Relaxed point defects in Ru4TiAlSi2 (P4/mmm)

Each is one defect in a periodic cell, named by the atoms that it adds and removes. Nearby atoms may have rearranged, and its site needn't be the most stable one. Unless it was free, the lattice is the bulk crystal's, which may come from another functional.

One Ti vacancy (Al8Ru32Si16Ti7), relaxed in r2SCAN:
63
Lattice="0 8.3645 -5.917 8.3645 0 -5.917 0 -8.3645 -5.917" pbc="T T T"
Ru 6.307 0 -16.255
Al 6.274 -2.09 -14.792
Al 6.274 2.09 -14.792
Ru 6.269 0 -13.331
Si 6.271 -2.094 -11.834
Ti 4.146 0 -11.834
Si 6.271 2.094 -11.834
Ru 4.184 -6.272 -10.331
Ru 2.092 -4.18 -10.331
Ru 6.272 -4.184 -10.331
Ru 0 -2.057 -10.338
Ru 4.18 -2.092 -10.331
Ru 2.057 0 -10.338
Ru 6.269 0 -10.337
Ru 0 2.057 -10.338
Ru 4.18 2.092 -10.331
Ru 2.092 4.18 -10.331
Ru 6.272 4.184 -10.331
Ru 4.184 6.272 -10.331
Si 4.182 -4.182 -8.875
Al 2.09 -2.09 -8.875
Al 6.274 -2.09 -8.876
Si 0 0 -8.876
Si 4.182 0 -8.875
Al 2.09 2.09 -8.875
Al 6.274 2.09 -8.876
Si 4.182 4.182 -8.875
Ru 4.18 -6.272 -7.42
Ru 2.092 -4.184 -7.42
Ru 6.272 -4.18 -7.42
Ru 0 -2.096 -7.414
Ru 4.184 -2.092 -7.42
Ru 2.096 0 -7.414
Ru 6.307 0 -7.413
Ru 0 2.096 -7.414
Ru 4.184 2.092 -7.42
Ru 2.092 4.184 -7.42
Ru 6.272 4.18 -7.42
Ru 4.18 6.272 -7.42
Si 2.063 -6.302 -5.917
Ti 0 -4.218 -5.917
Ti 4.182 -4.182 -5.917
Si 2.094 -2.094 -5.917
Si 6.302 -2.063 -5.917
Ti 0 0 -5.917
Ti 4.218 0 -5.917
Si 2.094 2.094 -5.917
Si 6.302 2.063 -5.917
Ti 0 4.218 -5.917
Ti 4.182 4.182 -5.917
Si 2.063 6.302 -5.917
Ru 0 -2.096 -4.42
Ru 2.096 0 -4.42
Ru 0 2.096 -4.42
Si 0 -4.182 -2.958
Al 2.09 -2.09 -2.959
Si 0 0 -2.958
Si 4.182 0 -2.958
Al 2.09 2.09 -2.959
Si 0 4.182 -2.958
Ru 0 -2.057 -1.496
Ru 2.057 0 -1.496
Ru 0 2.057 -1.496

One Ru vacancy (Al8Ru31Si16Ti8), relaxed in r2SCAN:
63
Lattice="0 8.3645 -5.917 8.3645 0 -5.917 0 -8.3645 -5.917" pbc="T T T"
Ru 6.281 -0.009 -16.249
Al 6.283 -2.102 -14.783
Ru 6.285 0.013 -13.349
Si 6.282 -2.09 -11.843
Ti 4.184 -0.006 -11.839
Si 2.124 2.091 -11.85
Si 6.257 2.091 -11.831
Ru 4.211 -6.273 -10.33
Ru 2.093 -4.188 -10.333
Ru 6.281 -4.173 -10.332
Ru 0 -2.084 -10.327
Ru 4.182 -2.091 -10.332
Ru 2.084 -0.009 -10.332
Ru 6.272 0.006 -10.333
Ru 4.154 2.091 -10.33
Ru 2.084 4.192 -10.332
Ru 6.272 4.177 -10.333
Ru 4.182 6.273 -10.332
Al 6.373 -6.273 -8.952
Al 1.992 2.091 -8.952
Si 4.17 -8.358 -8.868
Al 2.108 -6.273 -8.88
Si 0 -4.165 -8.871
Si 4.17 -4.189 -8.868
Al 2.081 -2.102 -8.866
Al 6.283 -2.08 -8.866
Si 0 -0.029 -8.854
Si 4.194 0.006 -8.868
Al 6.256 2.091 -8.88
Si 4.194 4.176 -8.868
Ru 4.203 -6.273 -7.429
Ru 2.086 -4.191 -7.41
Ru 6.285 -4.195 -7.432
Ru 0 -2.128 -7.383
Ru 4.182 -2.091 -7.429
Ru 2.079 0.013 -7.432
Ru 6.279 0.009 -7.41
Ru 0 2.091 -7.416
Ru 4.162 2.091 -7.429
Ru 2.079 4.169 -7.432
Ru 6.279 4.173 -7.41
Ru 4.182 6.273 -7.429
Ti 4.184 -4.176 -5.922
Si 2.083 -2.09 -5.926
Si 6.282 -2.092 -5.926
Ti 0 -0.004 -5.911
Ti 4.18 -0.006 -5.922
Si 2.108 2.091 -5.914
Si 6.241 2.091 -5.933
Ti 0 4.186 -5.911
Ti 4.18 4.189 -5.922
Si 2.083 6.273 -5.926
Ti 0 -8.225 -5.819
Ti 0 -4.322 -5.819
Ru 0 -2.099 -4.41
Ru 2.093 0.006 -4.416
Ru 0 2.091 -4.408
Si 0 -0.017 -2.954
Si 0 -4.153 -2.937
Al 2.081 -2.08 -2.949
Ru 0 -2.054 -1.466
Ru 2.086 0.009 -1.493
Ru 0 2.091 -1.509

One Al vacancy (Al7Ru32Si16Ti8), relaxed in r2SCAN:
63
Lattice="0 8.3645 -5.917 8.3645 0 -5.917 0 -8.3645 -5.917" pbc="T T T"
Ru 8.362 -2.095 -16.249
Ru 6.27 -0.002 -16.249
Ru 8.362 -2.095 -13.336
Ru 6.27 -0.002 -13.336
Si 6.273 -2.091 -11.834
Ti 0.006 0.006 -11.822
Ti 4.176 0.006 -11.822
Si 2.091 2.091 -11.769
Si 6.273 2.091 -11.834
Ti 4.176 4.176 -11.822
Ru 4.178 -6.273 -10.332
Ru 2.091 -4.186 -10.332
Ru 6.27 -4.18 -10.332
Ru 4.184 -2.095 -10.332
Ru 8.362 -2.088 -10.332
Ru 2.091 0.005 -10.319
Ru 6.277 -0.002 -10.332
Ru 0.005 2.091 -10.319
Ru 4.178 2.091 -10.319
Ru 2.091 4.178 -10.319
Ru 6.277 4.184 -10.332
Ru 4.184 6.277 -10.332
Al 6.267 -6.273 -8.875
Si 4.182 -4.183 -8.875
Al 2.091 -2.097 -8.875
Al 6.273 -2.091 -8.875
Si 0.026 0.026 -8.875
Si 4.156 0.026 -8.875
Al 6.279 2.091 -8.875
Si 0.026 4.156 -8.875
Si 4.156 4.156 -8.875
Al 6.273 6.273 -8.875
Ru 4.178 -6.273 -7.419
Ru 2.091 -4.186 -7.419
Ru 6.27 -4.18 -7.419
Ru 4.184 -2.095 -7.419
Ru 8.362 -2.088 -7.419
Ru 2.091 0.005 -7.432
Ru 6.277 -0.002 -7.419
Ru 0.005 2.091 -7.432
Ru 4.178 2.091 -7.432
Ru 2.091 4.178 -7.432
Ru 6.277 4.184 -7.419
Ru 4.184 6.277 -7.419
Si 2.091 2.091 -5.981
Ti 0.006 -4.189 -5.905
Si 2.091 -2.091 -5.917
Si 6.273 -2.091 -5.917
Ti 0.006 0.006 -5.929
Ti 4.176 0.006 -5.929
Si 6.273 2.091 -5.917
Ti 0.006 4.176 -5.929
Ti 4.176 4.176 -5.929
Si 2.091 6.273 -5.917
Ru 2.091 0.004 -4.415
Ru 0.004 2.091 -4.415
Al 2.091 -2.085 -2.958
Si 0.001 0.001 -2.958
Si 4.182 0.001 -2.958
Al 2.091 2.091 -2.958
Si 0.001 4.182 -2.958
Ru 2.091 0.004 -1.502
Ru 0.004 2.091 -1.502

One Si vacancy (Al8Ru32Si15Ti8), relaxed in r2SCAN:
63
Lattice="0 8.3645 -5.917 8.3645 0 -5.917 0 -8.3645 -5.917" pbc="T T T"
Ru 6.258 0 -16.253
Al 6.298 -2.067 -14.792
Al 6.298 2.067 -14.792
Ru 6.258 0 -13.331
Si 6.281 -6.281 -11.822
Si 2.084 -2.084 -11.822
Si 6.281 -2.084 -11.846
Ti 0 0 -11.792
Ti 4.182 0 -11.834
Si 2.084 2.084 -11.822
Si 6.281 2.084 -11.846
Si 6.281 6.281 -11.822
Ru 4.178 -6.267 -10.33
Ru 2.097 -4.187 -10.33
Ru 6.267 -4.178 -10.33
Ru 0 -2.107 -10.336
Ru 4.187 -2.097 -10.33
Ru 2.107 0 -10.336
Ru 6.276 0 -10.326
Ru 0 2.107 -10.336
Ru 4.187 2.097 -10.33
Ru 2.097 4.187 -10.33
Ru 6.267 4.178 -10.33
Ru 4.178 6.267 -10.33
Si 4.182 -4.182 -8.875
Al 2.067 -2.067 -8.875
Al 6.274 -2.09 -8.875
Si 4.183 0 -8.875
Al 2.067 2.067 -8.875
Al 6.274 2.09 -8.875
Si 4.182 4.182 -8.875
Ru 4.178 -6.267 -7.421
Ru 2.097 -4.187 -7.421
Ru 6.267 -4.178 -7.421
Ru 0 -2.107 -7.414
Ru 4.187 -2.097 -7.421
Ru 2.107 0 -7.414
Ru 6.276 0 -7.425
Ru 0 2.107 -7.414
Ru 4.187 2.097 -7.421
Ru 2.097 4.187 -7.421
Ru 6.267 4.178 -7.421
Ru 4.178 6.267 -7.421
Ti 0 0 -5.959
Ti 0 -4.182 -5.917
Ti 4.182 -4.182 -5.917
Si 2.084 -2.084 -5.929
Ti 4.182 0 -5.917
Si 2.084 2.084 -5.929
Ti 0 4.182 -5.917
Ti 4.182 4.182 -5.917
Ru 0 -2.089 -4.409
Ru 2.089 0 -4.409
Ru 0 2.089 -4.409
Si 0 -4.182 -2.958
Al 2.09 -2.09 -2.958
Si 0 0 -2.958
Si 4.182 0 -2.958
Al 2.09 2.09 -2.958
Si 0 4.182 -2.958
Ru 0 -2.089 -1.508
Ru 2.089 0 -1.508
Ru 0 2.089 -1.508
